Relaxed structures: Pna21 ZnGeN2(010) on R-3 SbI3(10-11)

4 cells of ZnGeN2(010) on 2 of SbI3(10-11), with [101] along [1-210]; the film is strained by +0.4% and −5.0% in the plane and +2.1% along its normal. The learned potential PET-MAD placed the film on the substrate, for up to three pairs of terminations. DFT then relaxed up to 6 Å on each side of the interface, with the rest of the substrate held and the rest of the film rigid, and the same atoms of each slab alone.

The interface (Ge48I36N96Sb12Zn48), relaxed in r2SCAN+rVV10:
240
Lattice="7.4315 0 0 0 14.4773 0 0 0 51.84" pbc="T T F"
I 1.231 0.634 6.664
I 4.947 7.873 6.664
I 5.016 1.2 8.732
I 1.3 8.438 8.732
Sb 3.906 7 9.055
Sb 0.19 14.238 9.055
I 6.288 5.059 9.757
I 2.572 12.298 9.757
I 1.198 1.8 10.678
I 4.914 9.038 10.678
Sb 0.161 7.197 11.324
Sb 3.877 14.436 11.324
I 2.444 5.616 11.863
I 6.16 12.854 11.863
I 4.919 2.458 12.839
I 1.203 9.697 12.839
I 6.228 6.297 13.847
I 2.512 13.535 13.847
I 1.276 3.093 14.885
I 4.992 10.332 14.885
Sb 3.716 1.423 15.383
Sb 0 8.662 15.383
I 2.479 6.952 15.958
I 6.195 14.19 15.958
I 4.952 3.711 16.875
I 1.237 10.95 16.875
Sb 0 2.001 17.45
Sb 3.716 9.24 17.45
I 2.44 0.331 17.948
I 6.156 7.569 17.948
I 1.203 4.366 18.986
I 4.919 11.604 18.986
I 6.483 0.768 19.939
I 2.717 8.109 20.004
I 3.099 1.849 21.206
Sb 0.159 3.186 21.54
I 5.369 5.004 21.532
I 6.72 8.997 21.527
Sb 4.04 10.486 21.586
I 1.689 12.172 21.746
I 1.447 4.886 23.609
I 6.373 1.36 23.715
Sb 3.87 2.911 23.679
I 5.15 12.068 23.857
I 2.595 8.581 24.379
Sb 0.083 9.896 24.546
I 2.566 0.633 24.617
I 5.921 7.446 24.779
N 0.106 9.582 26.716
N 3.897 5.957 26.789
N 0.168 2.409 26.858
N 3.897 13.198 26.869
Zn 1.467 0.988 26.991
Zn 1.538 8.199 26.989
N 4.549 2.717 27.065
Zn 5.176 4.58 27.126
N 0.861 6.352 27.119
Ge 5.916 8.788 27.086
N 4.551 9.937 27.114
Zn 5.151 11.79 27.063
N 0.824 13.559 27.102
Ge 6.037 1.722 27.223
Ge 2.305 5.316 27.202
Ge 2.309 12.584 27.264
N 5.919 0.427 28.515
N 2.218 4.051 28.516
N 5.957 7.672 28.524
Zn 0.341 10.546 28.547
N 2.192 11.26 28.524
Ge 3.49 2.698 28.582
Zn 0.372 3.304 28.614
Ge 7.233 6.325 28.611
Zn 4.084 6.922 28.582
Ge 3.501 9.943 28.605
Ge 7.202 13.561 28.595
Zn 4.075 14.179 28.6
N 2.625 1.098 28.705
N 6.367 4.724 28.733
N 2.632 8.335 28.698
N 6.349 11.945 28.709
N 4.491 2.907 30.147
N 0.783 6.525 30.174
N 4.487 10.14 30.171
N 0.772 13.762 30.159
Ge 1.624 0.909 30.256
Zn 5.922 1.479 30.268
Ge 5.341 4.53 30.269
Zn 2.211 5.099 30.272
N 4.071 5.882 30.345
Ge 1.626 8.151 30.255
Zn 5.923 8.725 30.262
N 0.354 9.501 30.325
Ge 5.339 11.764 30.261
Zn 2.202 12.335 30.27
N 0.351 2.254 30.36
N 4.066 13.11 30.354
N 2.656 0.883 31.788
N 6.372 4.504 31.796
N 2.656 8.127 31.787
N 6.373 11.74 31.79
Zn 3.467 2.718 31.895
Ge 0.329 3.274 31.886
Zn 7.181 6.343 31.904
Ge 4.044 6.898 31.883
Zn 3.466 9.964 31.904
Ge 0.329 10.512 31.874
Zn 7.183 13.58 31.898
Ge 4.044 14.132 31.883
N 5.692 0.469 31.989
N 1.976 4.088 31.989
N 5.692 7.707 31.989
N 1.976 11.327 31.989
N 0.117 2.277 33.426
N 3.833 5.896 33.426
N 0.117 9.516 33.426
N 3.833 13.135 33.426
Zn 1.609 0.908 33.523
Ge 5.902 1.464 33.534
Zn 5.325 4.527 33.523
Ge 2.187 5.084 33.534
Zn 1.609 8.147 33.523
Ge 5.902 8.703 33.534
Zn 5.325 11.766 33.523
Ge 2.187 12.322 33.534
N 4.514 2.696 33.626
N 0.799 6.315 33.626
N 4.514 9.934 33.626
N 0.799 13.554 33.626
N 5.923 0.439 35.064
N 2.207 4.059 35.064
N 5.923 7.678 35.064
N 2.207 11.297 35.064
Ge 3.489 2.721 35.161
Zn 0.346 3.284 35.173
Ge 7.204 6.34 35.161
Zn 4.061 6.904 35.173
Ge 3.489 9.96 35.161
Zn 0.346 10.523 35.173
Ge 7.204 13.579 35.161
Zn 4.061 14.142 35.173
N 2.639 1.1 35.269
N 6.355 4.72 35.269
N 2.639 8.339 35.269
N 6.355 11.958 35.269
N 4.499 2.908 36.704
N 0.783 6.528 36.704
N 4.499 10.147 36.704
N 0.783 13.766 36.704
Ge 1.63 0.911 36.812
Zn 5.921 1.472 36.798
Ge 5.346 4.53 36.812
Zn 2.205 5.092 36.798
Ge 1.63 8.149 36.812
Zn 5.921 8.711 36.798
Ge 5.346 11.769 36.812
Zn 2.205 12.33 36.798
N 0.349 2.251 36.906
N 4.065 5.87 36.906
N 0.349 9.489 36.906
N 4.065 13.109 36.906
N 2.658 0.885 38.346
N 6.374 4.505 38.346
N 2.658 8.124 38.346
N 6.374 11.743 38.346
Zn 3.467 2.718 38.447
Ge 0.33 3.272 38.438
Zn 7.183 6.337 38.447
Ge 4.046 6.892 38.438
Zn 3.467 9.957 38.447
Ge 0.33 10.511 38.438
Zn 7.183 13.576 38.447
Ge 4.046 14.13 38.438
N 5.692 0.469 38.546
N 1.976 4.088 38.546
N 5.692 7.707 38.546
N 1.976 11.327 38.546
N 0.117 2.277 39.983
N 3.833 5.896 39.983
N 0.117 9.516 39.983
N 3.833 13.135 39.983
Zn 1.609 0.908 40.079
Ge 5.902 1.464 40.09
Zn 5.325 4.527 40.079
Ge 2.187 5.084 40.09
Zn 1.609 8.147 40.079
Ge 5.902 8.703 40.09
Zn 5.325 11.766 40.079
Ge 2.187 12.322 40.09
N 4.514 2.696 40.182
N 0.799 6.315 40.182
N 4.514 9.934 40.182
N 0.799 13.554 40.182
N 5.922 0.449 41.628
N 2.206 4.069 41.628
N 5.922 7.688 41.628
N 2.206 11.307 41.628
Ge 3.482 2.723 41.707
Zn 0.347 3.286 41.697
Ge 7.198 6.342 41.707
Zn 4.063 6.905 41.697
Ge 3.482 9.962 41.707
Zn 0.347 10.525 41.697
Ge 7.198 13.581 41.707
Zn 4.063 14.144 41.697
N 2.633 1.098 41.817
N 6.349 4.717 41.817
N 2.633 8.336 41.817
N 6.349 11.956 41.817
N 4.486 2.909 43.261
N 0.77 6.529 43.261
N 4.486 10.148 43.261
N 0.77 13.767 43.261
Ge 1.636 0.892 43.377
Zn 5.932 1.5 43.401
Ge 5.352 4.511 43.377
Zn 2.216 5.119 43.401
Ge 1.636 8.131 43.377
Zn 5.932 8.739 43.401
Ge 5.352 11.75 43.377
Zn 2.216 12.358 43.401
N 0.347 2.23 43.468
N 4.063 5.85 43.468
N 0.347 9.469 43.468
N 4.063 13.088 43.468
Ge 0.449 3.535 44.739
Ge 4.165 7.155 44.739
Ge 0.449 10.774 44.739
Ge 4.165 14.393 44.739
N 2.685 0.9 44.886
Zn 3.263 2.774 44.872
N 6.401 4.519 44.886
Zn 6.978 6.394 44.872
N 2.685 8.139 44.886
Zn 3.263 10.013 44.872
N 6.401 11.758 44.886
Zn 6.978 13.632 44.872
N 5.734 0.55 45.194
N 2.018 4.17 45.194
N 5.734 7.789 45.194
N 2.018 11.408 45.194
